Relaxed structures from a DFT study of interstitial H near the interface of SiO2 on the polar faces of 4H-SiC

They can include metastable forms and reference structures, such as a clean host or a free molecule. Learned potentials proposed many of the starting structures, and made any amorphous part.

A periodic cell (C91H9O63Si120, charge +1), relaxed in r2SCAN:
283
Lattice="11.0972 0 0 -0.4268 11.089 0 -0.8096 0.6209 25.9901" pbc="T T T"
C 4.063 4.631 0.498
C 4.936 1.63 0.641
C 3.173 7.621 0.622
C 7.962 1.037 0.731
C 0.974 5.297 0.721
C 6.16 6.859 0.694
C 8.278 9.025 0.693
C 2.32 10.556 0.748
C 10.853 0.11 0.753
C 1.888 2.378 0.751
C 10.016 3.047 0.774
C 7.035 3.886 0.771
C 9.185 6.063 0.807
C 0.185 8.285 0.794
C 5.306 9.812 0.773
Si 3.628 2.894 1.228
Si 2.756 5.849 1.165
Si 6.598 2.172 1.345
Si 5.741 5.127 1.29
Si 7.856 7.318 1.346
Si 4.88 8.082 1.328
Si 1.897 8.815 1.336
Si 7.035 10.318 1.266
Si 1.462 0.658 1.372
Si 0.608 3.574 1.377
Si 8.739 4.314 1.384
Si -0.223 6.582 1.428
Si 9.985 9.497 1.37
Si 4.036 11.038 1.355
Si 9.634 1.361 1.488
C 2.751 5.84 3.12
C 6.595 2.148 3.231
C 3.621 2.895 3.157
C 5.729 5.109 3.19
C 7.876 7.317 3.228
C 4.879 8.069 3.212
C 1.905 8.802 3.225
C 7.034 10.309 3.186
C 4.035 11.033 3.235
C 1.469 0.665 3.253
C 9.603 1.385 3.324
C 0.619 3.606 3.256
C 8.736 4.353 3.257
C -0.221 6.569 3.282
C 10.001 9.519 3.252
Si 5.31 3.384 3.838
Si 2.341 4.123 3.816
Si 7.439 5.591 3.849
Si 4.449 6.338 3.819
Si 1.497 7.069 3.846
Si 6.592 8.568 3.832
Si 6.171 0.426 3.856
Si 3.185 1.175 3.851
Si 0.211 1.892 3.915
Si 8.299 2.63 3.885
Si 10.445 4.841 3.886
Si 9.582 7.802 3.883
Si 3.607 9.304 3.86
Si 0.619 10.024 3.874
Si 8.726 10.748 3.893
C 5.311 3.379 5.741
C 2.342 4.124 5.731
C 7.441 5.594 5.743
C 4.452 6.342 5.726
C 1.492 7.072 5.745
C 6.589 8.564 5.733
C 6.168 0.415 5.751
C 3.183 1.171 5.756
C 0.2 1.896 5.792
C 8.296 2.63 5.768
C 10.442 4.848 5.768
C 9.584 7.806 5.768
C 3.606 9.302 5.757
C 0.62 10.028 5.772
C 8.723 10.754 5.776
Si 1.48 0.667 6.4
Si 9.578 1.394 6.384
Si 6.584 2.137 6.375
Si 3.611 2.891 6.383
Si 0.639 3.627 6.379
Si 8.726 4.36 6.371
Si 5.728 5.11 6.358
Si 2.761 5.843 6.379
Si -0.217 6.577 6.37
Si 7.864 7.326 6.36
Si 4.883 8.066 6.368
Si 1.906 8.797 6.387
Si 10.009 9.531 6.396
Si 7.014 10.276 6.392
Si 4.035 11.025 6.387
C 5.724 5.113 8.246
C 7.86 7.333 8.24
C 1.476 0.672 8.295
C 9.575 1.393 8.261
C 6.579 2.129 8.262
C 3.61 2.887 8.287
C 0.642 3.629 8.262
C 8.729 4.359 8.252
C 2.756 5.843 8.282
C -0.215 6.583 8.25
C 4.884 8.065 8.267
C 1.904 8.799 8.283
C 10.009 9.537 8.285
C 7.011 10.281 8.288
C 4.031 11.022 8.289
Si 6.99 3.86 8.839
Si 9.159 6.116 8.83
Si 7.871 0.919 8.915
Si 4.88 1.654 8.938
Si 1.907 2.402 8.926
Si 10.036 3.109 8.852
Si 4.031 4.61 8.917
Si 1.05 5.348 8.912
Si 6.161 6.833 8.889
Si 3.186 7.568 8.916
Si 0.195 8.302 8.903
Si 8.294 9.047 8.904
Si 5.305 9.786 8.921
Si 2.327 10.526 8.919
Si -0.667 11.268 8.91
C 10.046 3.098 10.72
C 6.981 3.852 10.695
C 9.157 6.122 10.683
C 7.872 0.925 10.831
C 1.903 2.411 10.842
C 4.034 4.612 10.831
C 1.046 5.345 10.83
C 6.162 6.833 10.792
C 3.188 7.571 10.828
C 0.188 8.298 10.799
C 8.291 9.048 10.804
C 5.304 9.788 10.833
C 2.319 10.529 10.816
C -0.673 11.277 10.81
C 4.875 1.654 10.873
Si 8.727 4.358 11.111
Si 1.464 0.68 11.423
Si 5.766 5.096 11.396
Si -0.263 6.564 11.404
Si 7.877 7.302 11.395
Si 1.891 8.801 11.423
Si 10.008 9.544 11.403
Si 7.016 10.281 11.442
Si 9.58 1.429 11.452
Si 6.6 2.168 11.452
Si 3.598 2.904 11.503
Si 0.598 3.623 11.462
Si 2.76 5.847 11.459
Si 4.896 8.063 11.467
Si 4.015 11.003 11.482
C 8.733 4.344 12.838
C 1.463 0.683 13.3
C 5.809 5.085 13.284
C -0.291 6.537 13.313
C 7.894 7.276 13.3
C 1.873 8.799 13.303
C 10.008 9.561 13.281
C 7.015 10.281 13.337
C 9.571 1.456 13.445
C 6.612 2.181 13.394
C 0.558 3.627 13.436
C 2.778 5.862 13.371
C 4.913 8.059 13.418
C 4.01 10.987 13.415
C 3.579 2.924 13.476
Si 7.628 5.445 13.809
Si 8.344 2.885 13.889
Si 10.188 4.801 13.866
Si 4.548 6.303 13.933
Si 1.415 7.075 13.907
Si 9.589 7.816 13.864
Si 0.61 10.038 13.894
Si 8.72 10.78 13.938
Si 6.165 0.43 13.958
Si 3.157 1.156 13.975
Si 0.201 1.879 14.001
Si 5.344 3.418 13.974
Si 2.247 4.199 14.047
Si 6.655 8.53 13.975
Si 3.551 9.22 14.035
C 8.711 4.413 15.164
H 1.257 7.15 15.355
O 9.532 7.955 15.5
O 6.068 0.426 15.583
O 2.933 1.053 15.62
O 5.514 3.63 15.614
O 4.782 6.17 15.571
O 6.981 8.58 15.615
O 0.67 10.196 15.553
O 8.733 10.537 15.583
O 0.359 1.63 15.725
O 2.003 4.476 15.672
O 3.32 8.96 15.66
Si 8.48 9.019 16.141
Si 1.531 0.519 16.232
H 8.686 4.469 16.249
Si 5.188 4.923 16.533
H -0.556 1.772 16.877
Si 6.248 0.736 17.13
Si 2.406 5.146 17.095
O 2.432 6.761 17.118
Si 3.076 8.254 17.11
O 7.564 1.713 17.259
O 3.885 4.587 17.437
O 4.967 1.53 17.728
O 6.279 5.282 17.674
O 8.75 8.995 17.715
O 1.588 0.433 17.849
O 4.54 8.183 17.782
O 10.138 1.78 17.855
O 6.077 10.419 17.893
O 2.093 9.134 18.062
O 1.492 4.568 18.307
Si 8.556 2.221 18.39
H -0.252 2.023 18.494
O 8.698 3.806 18.545
Si 5.566 9.066 18.643
O 8.951 6.511 18.705
Si 8.384 8.019 18.945
Si 1.471 10.326 18.956
Si 4.579 2.232 19.142
O 6.773 8.074 19.051
O 3.002 2.591 19.252
Si 5.873 5.066 19.27
O 5.5 3.502 19.454
Si 8.692 5.133 19.514
Si 1.9 3.703 19.627
O 8.285 1.398 19.729
H 4.819 5.959 19.737
O 0.046 10.038 19.654
O 4.822 9.541 19.981
O 0.492 2.978 20.096
O 7.22 5.265 20.157
O 2.492 10.692 20.174
O 4.983 1.149 20.257
O 9.035 8.606 20.288
O 9.819 4.879 20.631
Si 4.051 10.766 20.673
Si -0.996 9.68 20.844
O 2.434 4.626 20.858
Si 8.687 1.148 21.295
Si -0.51 3.601 21.27
O 9.281 10.986 21.344
O 9.52 2.483 21.69
O 1.053 6.671 21.741
O -0.204 9.002 22.071
O 7.335 0.937 22.158
Si 1.671 5.233 22.169
O 4.515 10.68 22.217
O 0.445 4.168 22.453
Si 0.21 7.61 22.764
Si 5.623 11.528 23.064
O 9.974 6.775 23.191
O 2.545 5.493 23.494
O 5.231 1.58 23.82
O 1.163 7.888 24.041
O 8.842 4.451 24.084
O 4.116 3.697 24.218
O 9.751 2.021 24.293
O 5.084 5.989 24.302
O 3.943 8.183 24.262
O 6.68 8.246 24.271
O 2.376 10.105 24.319
O 8.72 10.367 24.322
O 6.183 10.656 24.281
O 0.004 11.247 24.318
O 2.636 1.573 24.353
Si 9.589 5.869 24.473
Si 3.689 5.171 24.61
Si 4.082 2.202 24.75
Si 5.326 7.511 24.819
Si 2.449 8.555 24.767
Si 7.326 9.666 24.832
Si 1.503 11.316 24.898
Si 9.636 11.623 24.882
Si 8.798 3.116 25.041
O 7.445 2.138 25.32
O -0.091 5.662 25.278
O 8.545 6.757 25.345
H 0.997 3.01 25.646
H 6.257 4.494 25.667
H -0.645 8.86 25.689
H 4.464 10.443 25.67

A periodic cell (C91H9O63Si120, charge +1), relaxed in r2SCAN:
283
Lattice="11.0972 0 0 -0.4268 11.089 0 -0.8096 0.6209 25.9901" pbc="T T T"
C 4.058 4.628 0.496
C 4.928 1.628 0.644
C 3.169 7.619 0.618
C 7.957 1.035 0.729
C 0.972 5.295 0.721
C 6.156 6.856 0.692
C 8.274 9.021 0.694
C 2.314 10.554 0.748
C 10.847 0.108 0.75
C 1.884 2.376 0.752
C 10.012 3.047 0.77
C 7.031 3.884 0.769
C 9.181 6.06 0.808
C 0.181 8.283 0.792
C 5.301 9.81 0.776
Si 3.622 2.891 1.232
Si 2.752 5.848 1.167
Si 6.594 2.17 1.344
Si 5.738 5.124 1.29
Si 7.852 7.315 1.347
Si 4.876 8.08 1.328
Si 1.893 8.812 1.337
Si 7.03 10.315 1.266
Si 1.457 0.656 1.373
Si 0.604 3.573 1.378
Si 8.734 4.311 1.386
Si -0.227 6.58 1.428
Si 9.982 9.494 1.37
Si 4.03 11.035 1.358
Si 9.629 1.36 1.488
C 2.75 5.839 3.119
C 6.593 2.146 3.229
C 3.618 2.894 3.157
C 5.727 5.107 3.188
C 7.875 7.314 3.228
C 4.877 8.067 3.21
C 1.904 8.801 3.224
C 7.033 10.307 3.185
C 4.033 11.031 3.236
C 1.467 0.664 3.252
C 9.601 1.384 3.322
C 0.617 3.605 3.255
C 8.735 4.351 3.256
C -0.223 6.567 3.281
C 9.999 9.518 3.251
Si 5.309 3.382 3.838
Si 2.339 4.122 3.817
Si 7.438 5.59 3.85
Si 4.448 6.337 3.819
Si 1.496 7.068 3.846
Si 6.591 8.567 3.832
Si 6.17 0.424 3.856
Si 3.183 1.174 3.852
Si 0.209 1.891 3.915
Si 8.297 2.628 3.886
Si 10.444 4.84 3.887
Si 9.581 7.801 3.883
Si 3.605 9.302 3.861
Si 0.618 10.022 3.875
Si 8.725 10.747 3.893
C 5.313 3.378 5.74
C 2.343 4.123 5.73
C 7.442 5.593 5.742
C 4.454 6.341 5.724
C 1.493 7.071 5.743
C 6.59 8.563 5.732
C 6.17 0.415 5.75
C 3.183 1.171 5.756
C 0.201 1.895 5.79
C 8.297 2.629 5.767
C 10.443 4.847 5.766
C 9.585 7.805 5.766
C 3.607 9.301 5.756
C 0.622 10.027 5.77
C 8.724 10.753 5.775
Si 1.481 0.667 6.401
Si 9.579 1.393 6.385
Si 6.586 2.136 6.376
Si 3.613 2.891 6.383
Si 0.64 3.627 6.379
Si 8.728 4.359 6.371
Si 5.73 5.109 6.359
Si 2.763 5.842 6.379
Si -0.216 6.577 6.37
Si 7.865 7.325 6.361
Si 4.885 8.065 6.368
Si 1.907 8.797 6.387
Si 10.011 9.53 6.397
Si 7.015 10.276 6.393
Si 4.037 11.024 6.388
C 5.728 5.113 8.245
C -0.212 6.583 8.248
C 7.863 7.334 8.239
C 1.48 0.672 8.294
C 9.579 1.393 8.26
C 6.583 2.129 8.261
C 3.614 2.887 8.286
C 0.645 3.629 8.26
C 8.732 4.359 8.251
C 2.76 5.843 8.28
C 4.888 8.066 8.266
C 1.908 8.799 8.281
C 10.012 9.537 8.284
C 7.015 10.281 8.287
C 4.035 11.022 8.288
Si 6.994 3.861 8.84
Si 9.163 6.116 8.83
Si 7.875 0.92 8.916
Si 4.884 1.654 8.938
Si 1.911 2.402 8.926
Si 10.04 3.109 8.853
Si 4.035 4.61 8.918
Si 1.054 5.348 8.911
Si 6.165 6.833 8.89
Si 3.19 7.568 8.916
Si 0.199 8.303 8.903
Si 8.298 9.048 8.904
Si 5.31 9.786 8.922
Si 2.332 10.526 8.918
Si -0.662 11.268 8.911
C 10.051 3.099 10.718
C 6.987 3.854 10.695
C 9.163 6.123 10.682
C 7.88 0.926 10.832
C 1.909 2.412 10.839
C 4.04 4.613 10.83
C 1.052 5.346 10.826
C 6.168 6.834 10.792
C 3.194 7.572 10.825
C 0.195 8.299 10.797
C 8.298 9.049 10.803
C 5.311 9.788 10.832
C 2.327 10.53 10.813
C -0.665 11.278 10.809
C 4.883 1.655 10.872
Si 8.734 4.359 11.111
Si 1.473 0.681 11.423
Si 5.773 5.097 11.397
Si -0.256 6.565 11.402
Si 7.883 7.304 11.395
Si 1.898 8.803 11.423
Si 10.015 9.546 11.404
Si 7.023 10.283 11.444
Si 9.589 1.43 11.458
Si 6.608 2.17 11.454
Si 3.605 2.904 11.502
Si 0.604 3.624 11.461
Si 2.766 5.849 11.455
Si 4.903 8.064 11.466
Si 4.024 11.004 11.483
C 8.741 4.345 12.838
C 1.476 0.684 13.293
C 5.817 5.087 13.285
C -0.283 6.539 13.31
C 7.902 7.277 13.299
C 1.881 8.801 13.302
C 10.018 9.562 13.28
C 7.025 10.284 13.338
C 9.585 1.458 13.446
C 6.622 2.184 13.393
C 0.565 3.628 13.424
C 2.785 5.864 13.365
C 4.92 8.06 13.417
C 4.023 10.989 13.415
C 3.588 2.925 13.476
Si 7.638 5.446 13.81
Si 8.357 2.885 13.892
Si 10.198 4.8 13.863
Si 4.554 6.304 13.931
Si 1.423 7.077 13.901
Si 9.598 7.819 13.861
Si 0.62 10.046 13.896
Si 8.732 10.784 13.94
Si 6.177 0.434 13.963
Si 3.167 1.154 13.978
Si 0.219 1.88 14.017
Si 5.353 3.42 13.976
Si 2.251 4.199 14.032
Si 6.663 8.532 13.973
Si 3.559 9.224 14.033
C 8.722 4.414 15.163
H 1.265 7.152 15.35
O 9.54 7.951 15.499
O 6.087 0.448 15.588
O 2.961 1.039 15.621
O 5.525 3.635 15.618
O 4.775 6.167 15.573
O 6.987 8.575 15.614
O 0.676 10.208 15.552
O 8.74 10.531 15.581
O 0.407 1.659 15.705
O 1.997 4.485 15.656
O 3.327 8.962 15.658
Si 8.488 9.016 16.136
Si 1.532 0.542 16.224
H 8.7 4.462 16.249
Si 5.185 4.923 16.536
Si 6.311 0.751 17.132
Si 2.408 5.158 17.064
O 2.436 6.767 17.115
Si 3.079 8.263 17.107
O 7.658 1.673 17.258
H -0.52 1.866 17.315
O 3.872 4.579 17.43
O 6.25 5.294 17.697
O 8.752 8.989 17.712
O 1.618 0.431 17.841
O 5.05 1.576 17.75
O 4.54 8.189 17.784
O 6.088 10.421 17.887
O 2.092 9.121 18.069
O 10.209 1.862 18.225
O 1.486 4.58 18.288
Si 8.599 2.199 18.439
O 8.586 3.808 18.573
Si 5.568 9.078 18.638
O 8.93 6.5 18.695
Si 8.378 8.014 18.937
Si 1.47 10.328 18.943
O 6.769 8.081 19.055
Si 4.604 2.244 19.155
H -0.044 2.478 19.245
O 3.003 2.579 19.229
Si 5.835 5.106 19.292
O 5.441 3.554 19.521
Si 8.629 5.136 19.507
Si 1.952 3.727 19.574
H 4.779 6.011 19.734
O 0.049 10.034 19.65
O 8.142 1.42 19.773
O 0.466 2.981 20.046
O 4.827 9.56 19.976
O 7.179 5.322 20.185
O 2.486 10.694 20.172
O 4.965 1.164 20.283
O 9.044 8.58 20.281
O 9.777 4.875 20.625
Si 4.041 10.77 20.675
O 2.407 4.602 20.849
Si -1.003 9.672 20.826
Si 8.634 1.117 21.287
Si -0.586 3.622 21.304
O 9.249 10.971 21.309
O 9.517 2.444 21.667
O 1.033 6.655 21.732
O -0.214 9.002 22.065
O 7.325 0.918 22.207
Si 1.661 5.229 22.165
O 4.497 10.67 22.222
O 0.445 4.136 22.421
Si 0.202 7.613 22.758
Si 5.599 11.508 23.085
O 9.974 6.767 23.188
O 2.534 5.472 23.485
O 5.213 1.565 23.837
O 1.169 7.882 24.024
O 8.855 4.442 24.07
O 4.11 3.691 24.217
O 9.752 2.02 24.286
O 5.072 5.987 24.295
O 3.941 8.183 24.259
O 6.681 8.235 24.27
O 2.369 10.105 24.318
O 8.702 10.371 24.317
O 6.153 10.634 24.302
O -0.006 11.236 24.317
O 2.618 1.576 24.356
Si 9.587 5.867 24.475
Si 3.683 5.164 24.612
Si 4.066 2.199 24.759
Si 5.322 7.507 24.817
Si 2.448 8.555 24.764
Si 7.316 9.658 24.836
Si 1.492 11.312 24.899
Si 9.627 11.62 24.881
Si 8.797 3.112 25.039
O 7.446 2.131 25.316
O -0.091 5.665 25.275
O 8.535 6.744 25.344
H 0.994 3.008 25.647
H 6.255 4.491 25.664
H -0.648 8.859 25.687
H 4.457 10.441 25.674

A periodic cell (C91H9O63Si120, net moment 1 μB), relaxed in r2SCAN:
283
Lattice="11.0972 0 0 -0.4268 11.089 0 -0.8096 0.6209 25.9901" pbc="T T T"
C 4.06 4.646 0.496
C 4.925 1.646 0.644
C 3.17 7.641 0.612
C 7.958 1.06 0.723
C 0.976 5.316 0.718
C 6.16 6.874 0.691
C 8.278 9.038 0.698
C 10.848 0.122 0.753
C 1.886 2.396 0.752
C 10.013 3.068 0.766
C 7.03 3.904 0.767
C 9.184 6.079 0.8
C 0.183 8.3 0.793
C 5.3 9.829 0.781
C 2.311 10.574 0.752
Si 3.624 2.91 1.238
Si 2.759 5.867 1.168
Si 6.59 2.19 1.343
Si 5.736 5.14 1.295
Si 7.855 7.331 1.35
Si 4.879 8.096 1.333
Si 1.893 8.831 1.337
Si 7.032 10.334 1.271
Si 1.454 0.678 1.38
Si 0.605 3.589 1.377
Si 8.735 4.33 1.377
Si -0.226 6.597 1.43
Si 9.984 9.51 1.377
Si 4.029 11.055 1.362
Si 9.634 1.38 1.486
C 2.751 5.85 3.118
C 6.59 2.157 3.227
C 3.615 2.906 3.162
C 5.726 5.119 3.191
C 7.875 7.324 3.229
C 4.876 8.079 3.212
C 1.904 8.811 3.224
C 7.033 10.317 3.186
C 4.032 11.044 3.237
C 1.466 0.674 3.256
C 9.598 1.398 3.319
C 0.615 3.618 3.252
C 8.734 4.363 3.251
C -0.224 6.58 3.28
C 9.999 9.53 3.255
Si 5.308 3.392 3.835
Si 2.335 4.133 3.818
Si 4.447 6.348 3.817
Si 1.495 7.075 3.846
Si 6.589 8.577 3.831
Si 6.171 0.433 3.856
Si 3.18 1.184 3.854
Si 0.207 1.903 3.908
Si 8.294 2.636 3.884
Si 10.444 4.85 3.885
Si 7.436 5.599 3.85
Si 9.58 7.81 3.882
Si 3.606 9.312 3.862
Si 0.619 10.032 3.876
Si 8.722 10.761 3.892
C 5.31 3.378 5.74
C 2.34 4.123 5.731
C 7.44 5.594 5.742
C 4.45 6.34 5.725
C 1.49 7.072 5.743
C 6.588 8.562 5.733
C 6.167 0.416 5.75
C 3.181 1.17 5.758
C 0.197 1.896 5.788
C 8.294 2.631 5.765
C 10.439 4.849 5.765
C 9.582 7.806 5.767
C 3.604 9.3 5.756
C 0.619 10.027 5.772
C 8.722 10.754 5.775
Si 1.478 0.668 6.4
Si 9.576 1.395 6.383
Si 6.584 2.137 6.375
Si 3.61 2.891 6.383
Si 0.637 3.628 6.378
Si 8.724 4.36 6.369
Si 5.728 5.109 6.358
Si 2.758 5.843 6.378
Si -0.219 6.577 6.37
Si 7.862 7.325 6.361
Si 4.882 8.065 6.368
Si 1.905 8.796 6.386
Si 10.008 9.531 6.395
Si 7.012 10.277 6.392
Si 4.034 11.023 6.387
C 5.727 5.112 8.246
C 7.862 7.332 8.242
C 1.478 0.671 8.294
C 9.576 1.394 8.261
C 6.581 2.128 8.263
C 3.612 2.887 8.287
C 0.642 3.629 8.261
C 8.729 4.358 8.252
C 2.758 5.843 8.281
C -0.214 6.583 8.251
C 4.886 8.064 8.268
C 1.906 8.798 8.282
C 10.01 9.537 8.284
C 7.014 10.28 8.288
C 4.033 11.021 8.289
Si 6.993 3.859 8.843
Si 9.161 6.113 8.833
Si 7.873 0.919 8.916
Si 4.882 1.652 8.939
Si 1.908 2.402 8.924
Si 10.036 3.11 8.855
Si 4.034 4.611 8.917
Si 1.052 5.347 8.911
Si 6.163 6.832 8.891
Si 3.188 7.566 8.917
Si 0.197 8.303 8.903
Si 8.296 9.047 8.904
Si 5.308 9.784 8.921
Si 2.33 10.524 8.917
Si -0.665 11.267 8.91
C 10.048 3.099 10.722
C 6.986 3.851 10.7
C 9.161 6.118 10.687
C 7.879 0.924 10.834
C 1.908 2.41 10.835
C 4.038 4.613 10.828
C 1.051 5.343 10.828
C 6.167 6.83 10.796
C 3.192 7.569 10.83
C 0.195 8.297 10.798
C 8.297 9.047 10.803
C 5.31 9.784 10.833
C 2.326 10.526 10.813
C -0.667 11.274 10.806
C 4.881 1.649 10.87
Si 8.731 4.356 11.122
Si 1.47 0.678 11.416
Si 5.771 5.091 11.401
Si -0.261 6.562 11.404
Si 7.884 7.3 11.397
Si 1.896 8.799 11.423
Si 10.014 9.542 11.402
Si 7.023 10.279 11.443
Si 9.59 1.428 11.458
Si 6.604 2.167 11.456
Si 3.604 2.902 11.494
Si 0.601 3.619 11.463
Si 2.764 5.843 11.458
Si 4.901 8.058 11.468
Si 4.022 10.998 11.477
C 8.736 4.335 12.851
C 1.477 0.673 13.287
C 5.813 5.075 13.29
C -0.286 6.53 13.309
C 7.899 7.268 13.3
C 1.878 8.789 13.307
C 10.016 9.557 13.282
C 7.023 10.273 13.341
C 9.582 1.449 13.445
C 6.617 2.17 13.398
C 0.564 3.621 13.428
C 2.78 5.852 13.375
C 4.915 8.048 13.426
C 4.022 10.974 13.412
C 3.582 2.918 13.462
Si 7.632 5.437 13.824
Si 9.597 7.809 13.849
Si 3.172 1.149 13.95
Si 8.352 2.871 13.909
Si 10.196 4.792 13.876
Si 4.55 6.29 13.935
Si 1.416 7.063 13.905
Si 0.619 10.036 13.889
Si 8.73 10.777 13.939
Si 6.174 0.42 13.965
Si 0.217 1.874 13.998
Si 5.344 3.405 13.963
Si 2.249 4.185 14.045
Si 6.659 8.519 13.969
Si 3.555 9.21 14.037
C 8.717 4.402 15.176
H 1.256 7.136 15.354
O 9.542 7.939 15.491
O 6.071 0.4 15.593
O 2.982 1.045 15.598
O 5.484 3.6 15.611
O 4.771 6.152 15.581
O 6.981 8.559 15.616
O 0.69 10.204 15.553
O 8.739 10.516 15.586
O 0.41 1.646 15.689
O 2.025 4.445 15.68
O 3.315 8.939 15.677
Si 8.484 8.997 16.122
Si 1.553 0.557 16.176
H 8.698 4.442 16.262
Si 5.181 4.894 16.528
Si 6.24 0.703 17.144
Si 2.401 5.101 17.111
O 2.412 6.723 17.132
Si 3.063 8.205 17.103
H 10.422 1.46 17.266
O 7.502 1.708 17.331
O 3.89 4.574 17.459
O 6.293 5.23 17.659
O 8.754 8.937 17.704
O 1.676 0.431 17.807
O 4.912 1.423 17.754
O 4.51 8.152 17.813
O 6.079 10.368 17.894
O 10.015 1.264 18.13
O 2.044 9.067 18.085
O 1.495 4.542 18.337
Si 8.613 2.056 18.439
O 8.841 3.666 18.521
Si 5.563 9.029 18.648
O 8.951 6.428 18.677
Si 8.378 7.929 18.902
Si 1.558 10.357 18.888
H -0.611 11.001 19.024
Si 4.556 2.179 19.144
O 6.773 8.031 19.061
O 2.99 2.556 19.265
Si 5.907 4.983 19.251
O 5.494 3.434 19.433
Si 8.749 5.005 19.456
O -0.089 10.315 19.548
Si 1.891 3.669 19.657
O 8.09 1.417 19.827
H 4.891 5.898 19.759
O 4.813 9.51 19.988
O 7.277 5.126 20.108
O 0.543 2.94 20.205
O 9.084 8.554 20.222
O 2.453 10.608 20.206
O 4.92 1.111 20.294
O 9.848 4.844 20.621
Si 4.044 10.718 20.706
O 2.449 4.611 20.878
Si 10.001 9.681 20.866
Si 8.603 1.179 21.336
Si -0.494 3.576 21.3
O 9.171 10.957 21.338
O 9.523 2.456 21.712
O 1.066 6.665 21.724
O -0.116 9.017 21.929
Si 1.674 5.223 22.178
O 4.512 10.629 22.243
O 7.299 0.95 22.252
O 0.429 4.193 22.494
Si 0.241 7.628 22.728
Si 5.58 11.512 23.116
O 9.982 6.85 23.183
O 2.539 5.514 23.503
O 5.159 1.556 23.834
O 1.181 7.96 23.989
O 8.871 4.482 24.069
O 4.118 3.713 24.212
O 9.755 2.04 24.299
O 5.074 6.012 24.294
O 3.951 8.219 24.256
O 6.682 8.26 24.262
O 2.39 10.153 24.322
O 8.696 10.394 24.308
O 6.148 10.654 24.333
O -0.012 11.237 24.316
O 2.582 1.62 24.364
Si 9.603 5.91 24.461
Si 3.686 5.186 24.618
Si 4.04 2.226 24.768
Si 5.325 7.529 24.821
Si 2.461 8.598 24.765
Si 7.319 9.675 24.849
Si 1.486 11.341 24.909
Si 9.626 11.639 24.891
Si 8.799 3.146 25.036
O 7.438 2.169 25.304
O -0.077 5.714 25.263
O 8.55 6.785 25.334
H 0.998 3.028 25.647
H 6.252 4.509 25.663
H -0.649 8.875 25.688
H 4.452 10.462 25.68
